Relaxed structures from a DFT study of the aqueous equilibrium [CoCl2(H2O)4]⁺ ⇌ [CoCl2(OH)(H2O)3] + H⁺

They can include metastable forms and fragments. Learned potentials proposed many of the starting structures.

A dissolved species (2 Cl, 1 Co, 8 H and 4 O atoms, charge +1, singlet), relaxed in B3LYP-D4 in a continuum of water:
15
pbc="F F F"
Co -0.211 -0.147 0.234
Cl -0.01 -1.358 2.087
Cl -2.427 -0.334 0.2
O 1.748 0.107 0.11
O -0.263 1.48 1.276
O -0.312 0.974 -1.382
O 0.027 -1.731 -0.845
H 0.407 0.794 -2.015
H 2.051 0.834 0.683
H -0.106 -2.545 -0.325
H -0.6 1.347 2.18
H 2.259 -0.675 0.384
H -1.145 0.864 -1.875
H -0.819 2.176 0.878
H -0.599 -1.787 -1.591

A dissolved species (2 Cl, 1 Co, 8 H and 4 O atoms, charge +1, singlet), relaxed in B3LYP-D4 in a continuum of water:
15
pbc="F F F"
Co 0.084 -0.104 -0.006
Cl -1.666 -1.477 0.37
Cl 1.819 1.284 -0.382
O -0.51 1.043 1.429
O -0.96 0.841 -1.326
O 0.74 -1.296 -1.382
O 1.151 -1.118 1.25
H 0.842 -0.852 -2.244
H -0.159 1.949 1.353
H 0.758 -1.138 2.142
H -1.916 0.674 -1.225
H 0.113 -2.028 -1.533
H 2.033 -0.715 1.36
H -0.849 1.809 -1.292
H -1.479 1.127 1.485

A dissolved species (2 Cl, 1 Co, 8 H and 4 O atoms, charge +1, singlet), relaxed in B3LYP-D4 in a continuum of water:
15
pbc="F F F"
Co 0.001 -0.052 0.088
Cl 0.096 -2.029 -0.984
Cl -0.098 1.926 1.159
O -1.929 -0.13 0.047
O 1.931 -0.015 0.203
O 0.006 0.872 -1.607
O -0.014 -0.978 1.789
H -2.337 0.755 0.058
H 2.368 -0.471 -0.539
H 0.575 0.452 -2.278
H -0.601 -0.552 2.441
H -2.26 -0.57 -0.758
H 2.291 0.891 0.215
H -0.34 -1.892 1.694
H 0.313 1.794 -1.529

A dissolved species (2 Cl, 1 Co, 8 H and 4 O atoms, charge +1, singlet), relaxed in B3LYP-D4 in a continuum of water:
15
pbc="F F F"
Co 0.132 0.429 0.06
Cl -0.381 2.015 1.537
Cl 1.6 1.713 -1.014
O 1.533 -0.222 1.227
O -1.226 -0.751 0.868
O 0.587 -1.094 -1.116
O -1.268 1.038 -1.131
H 1.712 0.404 1.954
H -1.785 0.309 -1.52
H -0.146 -1.4 -1.681
H -1.542 -0.407 1.724
H 1.308 -0.857 -1.727
H 1.304 -1.065 1.66
H -0.922 -1.661 1.038
H -0.907 1.546 -1.88

A dissolved species (2 Cl, 1 Co, 8 H and 4 O atoms, charge +1, singlet), relaxed in B3LYP-D4 in a continuum of water:
15
pbc="F F F"
Co 0.132 0.324 -0.124
Cl -0.54 1.997 -1.423
Cl 1.9 1.448 0.62
O -1.387 -0.818 -0.684
O 1.119 -0.447 -1.593
O -0.992 0.954 1.314
O 0.69 -1.217 0.971
H -1.395 -0.995 -1.641
H 1.618 0.204 -2.118
H -1.258 1.884 1.196
H -0.068 -1.719 1.323
H -0.567 0.906 2.19
H 1.769 -1.108 -1.291
H 1.24 -0.975 1.737
H -2.26 -0.439 -0.477

A dissolved species (2 Cl, 1 Co, 8 H and 4 O atoms, charge +1, singlet), relaxed in B3LYP-D4 in a continuum of water:
15
pbc="F F F"
Co 0.03 0.359 0.05
Cl -0.517 1.83 1.624
Cl 1.397 1.778 -0.982
O 1.463 -0.341 1.139
O -1.153 -1.017 0.838
O 0.427 -0.986 -1.339
O -1.494 0.904 -1.004
H 2.341 -0.187 0.744
H -1.48 0.506 -1.895
H 1.239 -0.786 -1.839
H -1.985 -0.644 1.182
H 0.545 -1.883 -0.978
H 1.49 0.094 2.012
H -0.748 -1.492 1.587
H -1.556 1.866 -1.139

A dissolved species (2 Cl, 1 Co, 8 H and 4 O atoms, charge +1, singlet), relaxed in B3LYP-D4 in a continuum of water:
15
pbc="F F F"
Co -0.2 -0.294 0.028
Cl -0.977 -1.625 -1.573
Cl -1.473 -1.227 1.594
O 1.247 -1.493 0.472
O -1.546 1.044 -0.331
O 0.597 0.967 1.329
O 0.995 0.542 -1.3
H 0.958 -2.403 0.668
H 1.904 -1.566 -0.245
H -1.869 1.011 -1.251
H -2.335 0.913 0.228
H 0.915 0.532 2.14
H -0.011 1.669 1.623
H 0.691 0.427 -2.218
H 1.103 1.501 -1.165

A dissolved species (2 Cl, 1 Co, 8 H and 4 O atoms, charge +1, singlet), relaxed in B3LYP-D4 in a continuum of water:
15
pbc="F F F"
Co 0.08 -0.09 -0.079
Cl -1.146 -1.84 0.624
Cl 1.303 1.663 -0.783
O 0.193 0.558 1.736
O -1.539 0.899 -0.438
O 0.043 -0.788 -1.885
O 1.7 -1.113 0.202
H 1.615 -1.738 0.945
H -2.282 0.641 0.139
H 0.064 -0.08 -2.554
H 0.299 1.526 1.79
H -0.767 -1.301 -2.062
H 2.458 -0.54 0.42
H -1.43 1.862 -0.328
H -0.592 0.339 2.272

A dissolved species (2 Cl, 1 Co, 8 H and 4 O atoms, charge +1, quintet), relaxed in B3LYP-D4 in a continuum of water:
15
pbc="F F F"
Co -0.082 0.753 0.102
Cl 0.267 2.37 1.549
Cl -1.119 1.864 -1.614
O 0.81 -0.686 1.374
O -0.156 -0.969 -1.195
O 1.813 1.021 -0.796
O -1.921 0.165 0.864
H 0.206 -1.328 1.784
H 1.516 -1.212 0.962
H -0.912 -0.981 -1.807
H -0.171 -1.827 -0.738
H 1.886 0.503 -1.617
H 2.552 0.72 -0.24
H -2.682 0.388 0.3
H -2.009 -0.782 1.072

A dissolved species (2 Cl, 1 Co, 8 H and 4 O atoms, charge +1, quintet), relaxed in B3LYP-D4 in a continuum of water:
15
pbc="F F F"
Co -0.073 0.45 -0.04
Cl 0.402 2.763 0.799
Cl -1.232 2.3 -1.259
O -0.695 -1.203 -1.168
O 1.004 -0.681 1.355
O -1.749 0.246 1.212
O 1.605 0.558 -1.297
H -2.128 -0.647 1.268
H -1.586 -1.543 -0.982
H 2.128 1.376 -1.297
H 1.968 -0.719 1.241
H -2.5 0.843 1.061
H 0.716 -1.599 1.491
H -0.11 -1.979 -1.17
H 2.248 -0.166 -1.216

A dissolved species (2 Cl, 1 Co, 8 H and 4 O atoms, charge +1, quintet), relaxed in B3LYP-D4 in a continuum of water:
15
pbc="F F F"
Co -0.217 -0.242 0.32
Cl -0.576 -1.624 2.363
Cl -2.601 -0.83 0.817
O 1.872 -0.113 0.268
O -0.21 1.471 1.549
O -0.512 0.992 -1.349
O -0.062 -1.936 -0.91
H 0.224 1.579 -1.59
H 2.284 -0.031 -0.608
H -0.848 -2.499 -1
H -0.905 1.552 2.224
H 2.266 0.587 0.815
H -0.777 0.548 -2.171
H -0.195 2.323 1.084
H 0.256 -1.776 -1.814

A dissolved species (2 Cl, 1 Co, 8 H and 4 O atoms, charge +1, quintet), relaxed in B3LYP-D4 in a continuum of water:
15
pbc="F F F"
Co 0.231 0.297 -0.245
Cl 2.234 1.797 -0.397
Cl 0.437 1.619 -2.371
O 0.59 -0.422 1.689
O 1.241 -1.363 -1.037
O -1.602 -0.602 -0.706
O -0.908 1.82 0.689
H 2.184 -1.444 -0.819
H 1.036 -1.283 1.745
H -1.871 1.758 0.583
H -2.264 -0.629 0.005
H -0.18 -0.483 2.28
H 1.184 -1.492 -1.999
H -0.757 1.933 1.642
H -1.555 -1.505 -1.06

A dissolved species (2 Cl, 1 Co, 6 H and 3 O atoms, charge +1, quintet), relaxed in B3LYP-D4 in a continuum of water:
12
pbc="F F F"
Co -0.098 -0.054 0.452
Cl -0.954 -2.402 1.359
Cl -0.707 -0.12 2.704
O 1.63 -0.978 -0.029
O 0.621 1.84 0.182
O -1.669 -0.063 -0.807
H 1.638 -1.912 -0.299
H 2.257 -0.512 -0.609
H 0.02 2.573 0.401
H 0.993 2.052 -0.691
H -2.117 -0.893 -1.046
H -1.614 0.471 -1.617

A dissolved species (2 Cl, 1 Co, 4 H and 2 O atoms, charge +1, quintet), relaxed in B3LYP-D4 in a continuum of water:
9
pbc="F F F"
Co 0.022 -0.331 0.755
Cl 1.607 -0.264 2.181
Cl -1.791 -1.347 1.225
O -0.343 1.49 0.094
O 0.731 -0.909 -0.991
H -0.96 2.064 0.582
H -0.5 1.627 -0.858
H 0.815 -1.861 -1.184
H 0.42 -0.469 -1.804

A dissolved species (2 Cl, 1 Co, 6 H and 3 O atoms, charge +1, quintet), relaxed in B3LYP-D4 in a continuum of water:
12
pbc="F F F"
Co -0.393 -0.269 0.028
Cl -1.007 -1.991 -1.903
Cl -2.269 -1.604 0.407
O -0.583 1.208 -1.334
O 1.36 -1.241 0.219
O -0.346 0.988 1.639
H -0.281 2.099 -1.087
H -0.33 1.073 -2.262
H 2.101 -0.775 0.644
H 1.735 -1.756 -0.515
H 0.336 1.681 1.641
H -0.322 0.586 2.524

A dissolved species (2 Cl, 1 Co, 8 H and 4 O atoms, charge +1, quintet), relaxed in B3LYP-D4 in a continuum of water:
15
pbc="F F F"
Co -0.215 -0.25 0.32
Cl -0.558 -1.637 2.358
Cl -2.597 -0.856 0.824
O 1.874 -0.127 0.272
O -0.229 1.469 1.539
O -0.505 0.981 -1.352
O -0.074 -1.932 -0.93
H 0.184 1.642 -1.535
H 2.279 0.038 -0.595
H -0.863 -2.491 -1.02
H -0.934 1.559 2.201
H 2.274 0.517 0.879
H -0.666 0.525 -2.195
H -0.2 2.319 1.07
H 0.23 -1.757 -1.836

A dissolved species (2 Cl, 1 Co, 8 H and 4 O atoms, charge +1, quintet), relaxed in B3LYP-D4 in a continuum of water:
15
pbc="F F F"
Co -0.167 -0.216 0.348
Cl -0.557 -1.777 2.24
Cl -2.575 -0.811 0.781
O 1.912 0.035 0.433
O -0.37 1.473 1.571
O -0.299 1.075 -1.312
O 0.142 -1.861 -0.924
H -0.13 0.682 -2.184
H 2.437 -0.724 0.132
H -0.546 -2.544 -0.983
H -1.21 1.606 2.039
H 2.261 0.803 -0.05
H -1.122 1.581 -1.406
H -0.161 2.327 1.156
H 0.387 -1.651 -1.84

A dissolved species (2 Cl, 1 Co, 8 H and 4 O atoms, charge +1, quintet), relaxed in B3LYP-D4 in a continuum of water:
15
pbc="F F F"
Co -0.068 0.651 0.022
Cl 0.147 2.391 1.415
Cl -1.011 1.541 -1.806
O 0.822 -0.659 1.45
O -0.083 -1.226 -1.061
O 1.885 0.883 -0.671
O -1.874 0.096 0.908
H 0.202 -1.289 1.854
H 1.552 -1.196 1.096
H -0.719 -1.282 -1.794
H -0.249 -2.01 -0.51
H 2.127 1.757 -1.021
H 2.133 0.24 -1.358
H -2.563 0.778 0.981
H -2.301 -0.674 0.495

A dissolved species with 12 outer waters (2 Cl, 1 Co, 32 H and 16 O atoms, charge +1, singlet), relaxed in B3LYP-D4 in a continuum of water:
51
pbc="F F F"
Co 0.612 -0.705 0.939
Cl 0.891 -2.464 -0.484
Cl 0.347 1.016 2.404
O -1.327 -0.991 0.938
O 2.518 -0.42 0.914
O 0.369 0.495 -0.529
O 0.845 -1.914 2.429
H -1.782 -0.102 0.959
H 2.888 -0.528 -0.011
H 0.724 0.177 -1.403
H 0.346 -1.623 3.245
H -1.618 -1.376 0.064
H 2.779 0.519 1.148
H 0.481 -2.825 2.24
H 0.727 1.42 -0.39
O -0.592 1.772 -3.717
H -0.983 1.842 -4.6
H -1.336 1.516 -3.104
O -0.656 -1.431 4.603
H -1.449 -1.832 4.179
H -0.852 -0.482 4.653
O -2.086 -1.801 -1.511
H -2.795 -2.455 -1.612
H -1.272 -2.25 -1.803
O -2.545 0.941 -2.039
H -2.404 -0.025 -1.955
H -2.484 1.262 -1.116
O -2.446 1.451 0.772
H -3.284 1.631 1.226
H -1.778 1.977 1.245
O 1.106 3.743 -2.861
H 0.443 3.098 -3.211
H 0.718 4.618 -3.012
O 1.265 2.981 -0.293
H 0.642 3.51 0.228
H 1.227 3.346 -1.22
O 1.222 -0.108 -2.997
H 0.609 0.548 -3.417
H 0.912 -0.982 -3.28
O 3.41 2.079 1.172
H 3.354 2.462 2.061
H 2.697 2.525 0.656
O 3.583 -0.465 -1.54
H 4.189 0.29 -1.597
H 2.844 -0.246 -2.148
O -2.45 -2.653 2.892
H -3.415 -2.735 2.863
H -2.204 -2.031 2.17
O -0.348 -4.306 2.185
H -1.225 -3.923 2.417
H -0.42 -4.548 1.248

A dissolved species (2 Cl, 1 Co, 7 H and 4 O atoms, singlet), relaxed in B3LYP-D4 in a continuum of water:
14
pbc="F F F"
Co -0.106 0.014 0.083
Cl -0.232 1.985 1.227
Cl 0.138 -1.905 -1.104
O 0.079 -0.971 1.75
O -1.944 -0.195 0.161
O -0.213 1.025 -1.578
O 1.893 0.231 0.083
H 0.327 -1.893 1.554
H -0.562 1.914 -1.382
H -2.135 -1.031 -0.293
H 2.284 0.093 -0.797
H 2.135 1.138 0.341
H -0.854 0.622 -2.192
H -0.81 -1.028 2.148

A dissolved species (2 Cl, 1 Co, 7 H and 4 O atoms, singlet), relaxed in B3LYP-D4 in a continuum of water:
14
pbc="F F F"
Co -0.332 0.022 0.146
Cl -1.379 1.897 0.78
Cl -2.24 -1.104 -0.208
O -0.307 0.695 -1.748
O 0.665 -1.565 -0.517
O -0.128 -0.592 1.879
O 1.445 0.883 0.38
H -0.952 1.415 -1.863
H -0.572 0.009 -2.385
H 1.475 -1.722 -0.001
H 0.121 -2.364 -0.398
H -0.849 -0.221 2.409
H 1.626 0.807 1.335
H 1.427 1.838 0.191

A dissolved species (2 Cl, 1 Co, 7 H and 4 O atoms, singlet), relaxed in B3LYP-D4 in a continuum of water:
14
pbc="F F F"
Co 0.135 0.347 -0.1
Cl -0.073 1.663 -1.901
Cl 2.174 1.122 0.412
O -1.616 -0.48 -0.556
O 0.177 -0.904 1.446
O -0.731 1.531 1.027
O 0.976 -1.121 -1.184
H -2.266 0.205 -0.79
H -1.991 -0.945 0.212
H -0.051 -0.36 2.223
H 1.067 -1.256 1.622
H -0.22 2.354 1.037
H 0.523 -1.25 -2.035
H 1.896 -0.904 -1.412

A dissolved species (2 Cl, 1 Co, 7 H and 4 O atoms, singlet), relaxed in B3LYP-D4 in a continuum of water:
14
pbc="F F F"
Co -0.227 -0.178 -0.256
Cl -1.616 -1.934 0.24
Cl -0.403 -0.424 -2.478
O -1.729 1.057 -0.234
O 1.321 -1.351 -0.205
O -0.012 0.125 1.694
O 0.923 1.284 -0.456
H -2.244 0.978 0.589
H 0.819 0.609 1.853
H 1.052 1.422 -1.407
H 2.098 -0.797 -0.409
H -1.335 1.95 -0.216
H 1.291 -2.032 -0.901
H 0.062 -0.711 2.186

A dissolved species (2 Cl, 1 Co, 7 H and 4 O atoms, singlet), relaxed in B3LYP-D4 in a continuum of water:
14
pbc="F F F"
Co -0.181 0.03 0.315
Cl -1.491 1.738 0.935
Cl -1.253 -1.46 1.608
O 1.111 0.414 1.582
O 0.851 1.206 -0.911
O 0.951 -1.454 -0.366
O -1.411 -0.336 -1.232
H 0.678 0.887 2.307
H 1.493 1.662 -0.335
H 1.887 -1.191 -0.424
H -2.281 0.074 -1.086
H 0.308 1.908 -1.309
H -1.59 -1.285 -1.352
H 0.929 -2.194 0.268

A dissolved species (2 Cl, 1 Co, 7 H and 4 O atoms, singlet), relaxed in B3LYP-D4 in a continuum of water:
14
pbc="F F F"
Co 0.031 0.083 0.324
Cl 1.742 1.408 -0.354
Cl -1.67 -1.324 0.889
O 1.326 -1.267 0.886
O -1.262 1.436 -0.234
O 0.036 0.821 2.023
O 0.014 -0.759 -1.504
H -1.317 1.527 -1.202
H 2.146 -1.197 0.364
H -0.864 -1.097 -1.751
H 0.704 1.524 1.996
H 0.986 -2.166 0.726
H -2.152 1.159 0.051
H 0.279 -0.148 -2.213

A dissolved species (2 Cl, 1 Co, 7 H and 4 O atoms, singlet), relaxed in B3LYP-D4 in a continuum of water:
14
pbc="F F F"
Co 0.263 0.363 -0.138
Cl 0.718 1.975 -1.633
Cl 2.292 0.483 0.924
O -1.434 0.098 -0.878
O 0.972 -0.989 -1.343
O -0.501 1.691 1.063
O -0.261 -1.034 1.174
H -1.492 0.66 -1.666
H 0.224 -1.524 -1.666
H -0.465 1.382 1.986
H -0.927 -1.628 0.784
H -1.45 1.725 0.84
H 1.577 -1.606 -0.894
H 0.485 -1.597 1.445

A dissolved species (2 Cl, 1 Co, 5 H and 3 O atoms, quintet), relaxed in B3LYP-D4 in a continuum of water:
11
pbc="F F F"
Co -0.159 0.221 0.146
Cl 0.784 2.208 0.64
Cl -2.411 0.146 0.237
O -0.264 0.798 -1.9
O -0.071 -0.328 2.204
O 0.826 -1.238 -0.268
H 0.596 1 -2.305
H -0.68 0.14 -2.483
H 0.834 -0.368 2.558
H -0.459 -1.201 2.386
H 1.004 -1.378 -1.214

A dissolved species (2 Cl, 1 Co, 7 H and 4 O atoms, quintet), relaxed in B3LYP-D4 in a continuum of water:
14
pbc="F F F"
Co -0.198 0.088 -0.468
Cl -1.342 -1.966 -0.465
Cl 1.196 1.97 0.009
O -1.691 0.882 0.825
O 1.442 -0.871 -1.416
O 0.728 -0.671 1.375
O -0.891 0.801 -1.981
H 1.432 -1.835 -1.282
H 0.979 0.048 1.979
H -1.337 1.485 1.501
H -0.584 1.697 -2.2
H -2.181 0.198 1.311
H 0.147 -1.259 1.886
H 2.3 -0.567 -1.073

A dissolved species (2 Cl, 1 Co, 5 H and 3 O atoms, quintet), relaxed in B3LYP-D4 in a continuum of water:
11
pbc="F F F"
Co -0.006 0.122 -0.126
Cl 2.003 0.766 -0.931
Cl -1.601 1.715 -0.076
O 0.608 0.66 1.85
O -0.306 -1.562 0.45
O -0.606 -0.434 -2.083
H 1.528 0.975 1.891
H 0.07 1.368 2.245
H -0.152 -1.702 1.401
H -0.031 -1.105 -2.491
H -1.506 -0.8 -2.13

A dissolved species (2 Cl, 1 Co, 5 H and 3 O atoms, quintet), relaxed in B3LYP-D4 in a continuum of water:
11
pbc="F F F"
Co 0.074 0.014 0.028
Cl 0.779 0.691 -2.012
Cl 0.153 -2.209 0.416
O -1.913 -0.188 -0.726
O 2.046 0.242 0.783
O -0.518 1.177 1.267
H -1.999 0.076 -1.659
H -2.253 -1.099 -0.679
H 2.7 0.502 0.112
H 2.406 -0.557 1.206
H -1.476 1.352 1.264

A dissolved species with 12 outer waters (2 Cl, 1 Co, 29 H and 15 O atoms, quintet), relaxed in B3LYP-D4 in a continuum of water:
47
pbc="F F F"
Co 1.093 -1.348 -1.38
Cl 2.311 -0.634 -3.184
Cl 0.515 -3.541 -1.419
O -0.645 -0.844 -2.364
O 2.902 -1.822 -0.451
O 0.631 -0.33 0.069
H -0.734 0.145 -2.501
H -1.466 -1.138 -1.886
H 3.514 -1.038 -0.445
H 2.811 -2.097 0.5
H -0.116 0.326 -0.002
O 1.841 2.466 -2.313
H 2.238 3.086 -2.944
H 2.161 1.587 -2.595
O -0.875 1.818 -2.544
H -1.124 1.882 -1.591
H 0.057 2.134 -2.554
O 2.639 -2.54 2.157
H 1.68 -2.39 2.303
H 3.085 -1.9 2.733
O -2.851 -1.625 1.612
H -1.916 -1.822 1.866
H -3.399 -2.267 2.09
O 4.457 0.396 -0.25
H 3.805 0.823 0.357
H 4.44 0.935 -1.056
O 2.406 1.2 1.399
H 1.777 0.568 0.957
H 2.55 0.84 2.288
O -0.166 -2.14 1.956
H 0.103 -1.445 1.301
H -0.198 -2.955 1.428
O 0.654 3.34 1.349
H 0.453 3.637 2.249
H 1.342 2.64 1.456
O -3.487 1.024 1.485
H -3.75 1.426 2.326
H -3.312 0.07 1.674
O -2.915 -1.612 -1.134
H -3.269 -2.447 -1.475
H -2.899 -1.707 -0.149
O -1.182 1.677 0.153
H -1.995 1.522 0.689
H -0.625 2.328 0.644
O -4.393 0.802 -1.212
H -4.213 1.032 -0.279
H -3.936 -0.06 -1.312

A dissolved species with 12 outer waters (2 Cl, 1 Co, 31 H and 16 O atoms, singlet), relaxed in B3LYP-D4 in a continuum of water:
50
pbc="F F F"
Co -0.107 1.375 -0.6
Cl -1.139 2.766 -2.043
Cl 1.802 2.612 -0.671
O -1.77 0.306 -0.541
O 0.75 0.098 0.604
O -0.747 2.309 0.904
O 0.477 0.151 -2.034
H -2.5 0.897 -0.213
H -1.706 -0.421 0.139
H 1.106 0.436 1.465
H 1.464 -0.46 0.219
H -0.268 3.144 1.003
H 0.046 0.227 -2.933
H 1.465 0.124 -2.172
O -3.37 2.177 0.582
H -3.736 1.851 1.418
H -2.428 2.432 0.794
O -0.763 0.054 -4.398
H -0.397 -0.691 -4.899
H -1.587 -0.302 -3.971
O 3.151 -0.017 -2.082
H 3.291 0.84 -1.644
H 3.128 -0.669 -1.343
O 2.639 -1.833 -0.079
H 1.843 -2.368 -0.269
H 2.804 -1.883 0.896
O -1.607 -1.547 1.399
H -1.461 -0.848 2.085
H -2.46 -1.953 1.612
O -2.851 -0.837 -2.91
H -2.66 -1.798 -2.796
H -2.507 -0.427 -2.088
O -0.042 -2.491 -0.912
H 0.082 -1.617 -1.341
H -0.497 -2.275 -0.074
O -1.123 0.674 2.983
H -1.009 1.338 2.24
H -1.821 1.027 3.554
O 2.369 3.268 2.441
H 2.269 3.142 1.474
H 3.304 3.494 2.567
O 3.071 -1.614 2.611
H 2.713 -2.31 3.183
H 2.56 -0.804 2.842
O 1.632 0.714 3.091
H 1.928 1.651 2.986
H 0.688 0.747 3.36
O -2.052 -3.47 -2.529
H -2.653 -4.01 -1.994
H -1.321 -3.211 -1.915
